Relaxed surfaces of TaNb2O6 (P42/mnm)

Miller indices refer to the conventional cell with roughly a = 4.8 Å, c = 8.9 Å. A slab's termination, or an adsorbate's site, needn't be the most stable one. Unless it was free, the lattice is the bulk crystal's, which may come from another functional.

A (110) slab (24 Nb, 72 O and 12 Ta atoms), relaxed in r2SCAN:
108
Lattice="6.9613 0 0 0 17.6461 0 0 0 24.9274" pbc="T T F"
O 0.003 17.643 7.383
O 0.003 2.858 7.512
O 0.003 14.782 7.512
O 0.003 5.849 7.692
O 0.003 8.82 7.745
O 0.003 11.791 7.692
O 2.157 1.461 8.733
O 4.811 1.461 8.733
Ta 0.003 4.186 8.74
Ta 0.003 13.454 8.74
O 2.157 16.179 8.733
O 4.811 16.179 8.733
O 1.993 4.386 8.759
O 4.975 4.386 8.759
O 2.142 7.392 8.792
O 4.826 7.392 8.792
O 2.142 10.248 8.792
O 4.826 10.248 8.792
O 1.993 13.254 8.759
O 4.975 13.254 8.759
Nb 0.003 1.246 8.873
Nb 0.003 7.285 8.873
Nb 0.003 10.355 8.873
Nb 0.003 16.394 8.873
Nb 3.484 5.711 8.978
Nb 3.484 11.929 8.978
Ta 3.484 17.643 9.017
Ta 3.484 8.82 9.139
Nb 3.484 3.041 9.182
Nb 3.484 14.599 9.182
O 0.003 2.99 10.327
O 0.003 8.82 10.339
O 0.003 14.65 10.327
O 0.003 5.88 10.351
O 0.003 11.76 10.351
O 0.003 17.643 10.534
O 3.484 17.643 10.846
O 3.484 5.876 10.866
O 3.484 11.764 10.866
O 3.484 2.941 11.045
O 3.484 8.82 10.974
O 3.484 14.699 11.045
Nb 0.003 3.075 12.449
O 1.55 4.358 12.438
O 5.418 4.358 12.438
Ta 3.484 4.594 12.435
Nb 0.003 5.727 12.408
Nb 3.484 7.224 12.424
O 1.416 7.38 12.383
O 5.552 7.38 12.383
Ta 0.003 8.82 12.373
O 1.416 10.26 12.383
O 5.552 10.26 12.383
Nb 3.484 10.416 12.424
Nb 0.003 11.913 12.408
Ta 3.484 13.046 12.435
O 1.55 13.282 12.438
O 5.418 13.282 12.438
Nb 0.003 14.565 12.449
Nb 3.484 1.291 12.454
O 1.393 1.437 12.473
O 5.575 1.437 12.473
O 1.393 16.203 12.473
O 5.575 16.203 12.473
Nb 3.484 16.349 12.454
Ta 0.003 17.643 12.5
O 3.484 2.96 13.838
O 3.484 14.68 13.838
O 3.484 8.82 13.873
O 3.484 5.886 13.994
O 3.484 11.754 13.994
O 3.484 17.643 14.057
O 0.003 8.82 14.316
O 0.003 2.905 14.532
O 0.003 5.818 14.521
O 0.003 11.822 14.521
O 0.003 14.735 14.532
O 0.003 17.643 14.536
Nb 3.484 3.076 15.705
Ta 3.484 8.82 15.714
Nb 3.484 14.564 15.705
Nb 3.484 5.732 15.886
Nb 3.484 11.908 15.886
Ta 3.484 17.643 15.885
Nb 0.003 1.541 16.016
Nb 0.003 7.569 15.975
Nb 0.003 10.071 15.975
Nb 0.003 16.099 16.016
O 2.136 1.447 16.122
O 4.832 1.447 16.122
O 1.976 4.366 16.065
O 4.992 4.366 16.065
Ta 0.003 4.613 16.111
O 2.16 7.39 16.107
O 4.808 7.39 16.107
O 2.16 10.25 16.107
O 4.808 10.25 16.107
Ta 0.003 13.027 16.111
O 1.976 13.274 16.065
O 4.992 13.274 16.065
O 2.136 16.193 16.122
O 4.832 16.193 16.122
O 0.003 17.643 17.139
O 0.003 2.968 17.195
O 0.003 14.672 17.195
O 0.003 5.955 17.331
O 0.003 11.685 17.331
O 0.003 8.82 17.459

A (110) slab with H added as an adsorbate (1 H, 24 Nb, 72 O and 12 Ta atoms), relaxed in r2SCAN with the first 66 atoms held:
109
Lattice="6.9613 0 0 0 17.6461 0 0 0 24.9274" pbc="T T F"
O 0.003 17.643 6.133
O 0.003 2.858 6.262
O 0.003 14.782 6.262
O 0.003 5.849 6.442
O 0.003 11.791 6.442
O 0.003 8.82 6.495
O 2.157 1.461 7.483
O 4.811 1.461 7.483
Ta 0.003 4.186 7.49
O 1.993 4.386 7.509
O 4.975 4.386 7.509
O 2.142 7.392 7.542
O 4.826 7.392 7.542
O 2.142 10.248 7.542
O 4.826 10.248 7.542
O 1.993 13.254 7.509
O 4.975 13.254 7.509
Ta 0.003 13.454 7.49
O 2.157 16.179 7.483
O 4.811 16.179 7.483
Nb 0.003 1.246 7.623
Nb 0.003 7.285 7.623
Nb 0.003 10.355 7.623
Nb 0.003 16.394 7.623
Nb 3.484 5.711 7.728
Nb 3.484 11.929 7.728
Ta 3.484 17.643 7.767
Nb 3.484 3.041 7.932
Ta 3.484 8.82 7.889
Nb 3.484 14.599 7.932
O 0.003 2.99 9.077
O 0.003 5.88 9.101
O 0.003 8.82 9.089
O 0.003 11.76 9.101
O 0.003 14.65 9.077
O 0.003 17.643 9.284
O 3.484 5.876 9.616
O 3.484 11.764 9.616
O 3.484 17.643 9.596
O 3.484 8.82 9.724
O 3.484 2.941 9.795
O 3.484 14.699 9.795
O 1.416 7.38 11.133
O 5.552 7.38 11.133
Ta 0.003 8.82 11.123
O 1.416 10.26 11.133
O 5.552 10.26 11.133
Nb 3.484 1.291 11.204
O 1.393 1.437 11.223
O 5.575 1.437 11.223
Nb 0.003 3.075 11.199
O 1.55 4.358 11.188
O 5.418 4.358 11.188
Ta 3.484 4.594 11.185
Nb 0.003 5.727 11.158
Nb 3.484 7.224 11.174
Nb 3.484 10.416 11.174
Nb 0.003 11.913 11.158
Ta 3.484 13.046 11.185
O 1.55 13.282 11.188
O 5.418 13.282 11.188
Nb 0.003 14.565 11.199
O 1.393 16.203 11.223
O 5.575 16.203 11.223
Nb 3.484 16.349 11.204
Ta 0.003 17.643 11.25
O 3.463 2.932 12.576
O 3.454 8.824 12.615
O 3.472 14.681 12.578
O 3.5 5.848 12.748
O 3.494 11.767 12.74
O 3.472 0.002 12.81
O 0.062 8.833 13.137
O 6.942 5.955 13.211
O 0 2.884 13.25
O 6.936 11.785 13.277
O 6.957 14.724 13.303
O 6.952 17.64 13.301
O 5.022 4.355 14.408
Nb 3.463 3.1 14.458
O 1.905 4.383 14.482
Ta 3.345 8.845 14.451
Nb 3.46 14.587 14.458
Ta 3.463 0.018 14.64
Nb 3.474 11.97 14.642
Ta 6.938 4.574 14.678
Nb 3.469 5.696 14.721
O 2.158 7.348 14.749
Nb 6.799 7.526 14.696
Nb 6.819 10.146 14.714
O 4.994 13.319 14.746
Nb 6.945 1.537 14.784
O 2.129 10.309 14.751
Ta 6.947 13.099 14.818
O 1.938 13.285 14.782
Nb 6.944 16.132 14.778
O 2.109 1.46 14.871
O 4.816 1.464 14.869
O 4.761 7.437 14.877
O 4.769 10.227 14.863
O 2.109 16.22 14.882
O 4.815 16.217 14.882
O 6.942 0.014 15.919
O 6.94 3.029 15.884
O 6.817 5.929 15.933
O 0.434 8.815 15.986
O 6.825 11.688 16.011
O 6.946 14.687 15.953
H 3.519 4.44 16.178

A (110) slab with H added as an adsorbate (1 H, 24 Nb, 72 O and 12 Ta atoms), relaxed in r2SCAN with the first 66 atoms held:
109
Lattice="6.9613 0 0 0 17.6461 0 0 0 24.9274" pbc="T T F"
O 0.003 17.643 6.133
O 0.003 2.858 6.262
O 0.003 14.782 6.262
O 0.003 5.849 6.442
O 0.003 11.791 6.442
O 0.003 8.82 6.495
O 2.157 1.461 7.483
O 4.811 1.461 7.483
Ta 0.003 4.186 7.49
O 1.993 4.386 7.509
O 4.975 4.386 7.509
O 2.142 7.392 7.542
O 4.826 7.392 7.542
O 2.142 10.248 7.542
O 4.826 10.248 7.542
O 1.993 13.254 7.509
O 4.975 13.254 7.509
Ta 0.003 13.454 7.49
O 2.157 16.179 7.483
O 4.811 16.179 7.483
Nb 0.003 1.246 7.623
Nb 0.003 7.285 7.623
Nb 0.003 10.355 7.623
Nb 0.003 16.394 7.623
Nb 3.484 5.711 7.728
Nb 3.484 11.929 7.728
Ta 3.484 17.643 7.767
Nb 3.484 3.041 7.932
Ta 3.484 8.82 7.889
Nb 3.484 14.599 7.932
O 0.003 2.99 9.077
O 0.003 5.88 9.101
O 0.003 8.82 9.089
O 0.003 11.76 9.101
O 0.003 14.65 9.077
O 0.003 17.643 9.284
O 3.484 5.876 9.616
O 3.484 11.764 9.616
O 3.484 17.643 9.596
O 3.484 8.82 9.724
O 3.484 2.941 9.795
O 3.484 14.699 9.795
O 1.416 7.38 11.133
O 5.552 7.38 11.133
Ta 0.003 8.82 11.123
O 1.416 10.26 11.133
O 5.552 10.26 11.133
Nb 3.484 1.291 11.204
O 1.393 1.437 11.223
O 5.575 1.437 11.223
Nb 0.003 3.075 11.199
O 1.55 4.358 11.188
O 5.418 4.358 11.188
Ta 3.484 4.594 11.185
Nb 0.003 5.727 11.158
Nb 3.484 7.224 11.174
Nb 3.484 10.416 11.174
Nb 0.003 11.913 11.158
Ta 3.484 13.046 11.185
O 1.55 13.282 11.188
O 5.418 13.282 11.188
Nb 0.003 14.565 11.199
O 1.393 16.203 11.223
O 5.575 16.203 11.223
Nb 3.484 16.349 11.204
Ta 0.003 17.643 11.25
O 3.514 2.981 12.566
O 3.515 8.82 12.615
O 3.514 14.659 12.566
O 3.479 5.884 12.738
O 3.479 11.756 12.738
O 3.487 17.643 12.783
O 6.913 8.82 13.127
O 0.015 2.936 13.282
O 0.037 5.857 13.271
O 0.037 11.783 13.271
O 0.015 14.704 13.282
O 0.037 17.643 13.268
Nb 3.513 3.074 14.435
Nb 3.513 14.566 14.435
Ta 3.627 8.82 14.451
Nb 3.502 5.701 14.633
Nb 3.502 11.939 14.633
Nb 0.155 1.528 14.73
O 2.162 1.468 14.734
O 1.986 4.346 14.733
Nb 0.164 7.513 14.707
Nb 0.164 10.127 14.707
O 1.986 13.294 14.733
Nb 0.155 16.112 14.73
O 2.162 16.172 14.734
O 4.902 1.465 14.803
O 5.031 4.376 14.792
Ta 0.021 4.559 14.831
O 4.847 7.355 14.758
O 4.847 10.285 14.758
Ta 0.021 13.081 14.831
O 5.031 13.264 14.792
O 4.902 16.175 14.803
Ta 3.652 17.643 14.798
O 2.208 7.422 14.873
O 2.208 10.218 14.873
O 0.055 2.955 15.927
O 0.055 14.685 15.927
O 0.049 17.643 15.855
O 0.15 5.968 16.016
O 6.57 8.82 16.003
O 0.15 11.672 16.016
H 3.328 17.643 16.573

A (110) slab (24 Nb, 72 O and 12 Ta atoms), relaxed in r2SCAN with the first 66 atoms held:
108
Lattice="6.9613 0 0 0 17.6461 0 0 0 24.9274" pbc="T T F"
O 0.003 17.643 6.133
O 0.003 2.858 6.262
O 0.003 14.782 6.262
O 0.003 5.849 6.442
O 0.003 11.791 6.442
O 0.003 8.82 6.495
O 2.157 1.461 7.483
O 4.811 1.461 7.483
Ta 0.003 4.186 7.49
O 1.993 4.386 7.509
O 4.975 4.386 7.509
O 2.142 7.392 7.542
O 4.826 7.392 7.542
O 2.142 10.248 7.542
O 4.826 10.248 7.542
O 1.993 13.254 7.509
O 4.975 13.254 7.509
Ta 0.003 13.454 7.49
O 2.157 16.179 7.483
O 4.811 16.179 7.483
Nb 0.003 1.246 7.623
Nb 0.003 7.285 7.623
Nb 0.003 10.355 7.623
Nb 0.003 16.394 7.623
Nb 3.484 5.711 7.728
Nb 3.484 11.929 7.728
Ta 3.484 17.643 7.767
Nb 3.484 3.041 7.932
Ta 3.484 8.82 7.889
Nb 3.484 14.599 7.932
O 0.003 2.99 9.077
O 0.003 5.88 9.101
O 0.003 8.82 9.089
O 0.003 11.76 9.101
O 0.003 14.65 9.077
O 0.003 17.643 9.284
O 3.484 5.876 9.616
O 3.484 11.764 9.616
O 3.484 17.643 9.596
O 3.484 8.82 9.724
O 3.484 2.941 9.795
O 3.484 14.699 9.795
O 1.416 7.38 11.133
O 5.552 7.38 11.133
Ta 0.003 8.82 11.123
O 1.416 10.26 11.133
O 5.552 10.26 11.133
Nb 3.484 1.291 11.204
O 1.393 1.437 11.223
O 5.575 1.437 11.223
Nb 0.003 3.075 11.199
O 1.55 4.358 11.188
O 5.418 4.358 11.188
Ta 3.484 4.594 11.185
Nb 0.003 5.727 11.158
Nb 3.484 7.224 11.174
Nb 3.484 10.416 11.174
Nb 0.003 11.913 11.158
Ta 3.484 13.046 11.185
O 1.55 13.282 11.188
O 5.418 13.282 11.188
Nb 0.003 14.565 11.199
O 1.393 16.203 11.223
O 5.575 16.203 11.223
Nb 3.484 16.349 11.204
Ta 0.003 17.643 11.25
O 3.495 2.962 12.579
O 3.513 8.82 12.611
O 3.495 14.678 12.579
O 3.476 5.876 12.739
O 3.476 11.764 12.739
O 3.493 17.643 12.808
O 6.904 8.82 13.129
O 0.012 2.92 13.303
O 0.03 5.86 13.273
O 0.03 11.78 13.273
O 0.012 14.72 13.303
O 0.016 17.643 13.301
Ta 3.615 8.82 14.446
Nb 3.507 3.067 14.458
Nb 3.507 14.573 14.458
Nb 3.494 5.687 14.641
Nb 3.494 11.953 14.641
Ta 3.505 17.643 14.635
O 1.974 4.337 14.746
Nb 0.151 7.512 14.708
Nb 0.151 10.128 14.708
O 1.974 13.303 14.746
Nb 0.025 1.526 14.782
O 5.029 4.368 14.785
Ta 0.02 4.56 14.819
O 4.831 7.351 14.756
O 4.831 10.289 14.756
Ta 0.02 13.08 14.819
O 5.029 13.272 14.785
Nb 0.025 16.114 14.782
O 2.151 1.441 14.884
O 4.86 1.437 14.886
O 2.196 7.422 14.86
O 2.196 10.218 14.86
O 2.151 16.199 14.884
O 4.86 16.203 14.886
O 0.027 17.643 15.919
O 0.022 2.968 15.955
O 0.136 5.966 16.013
O 6.559 8.82 16.007
O 0.136 11.674 16.013
O 0.022 14.672 15.955
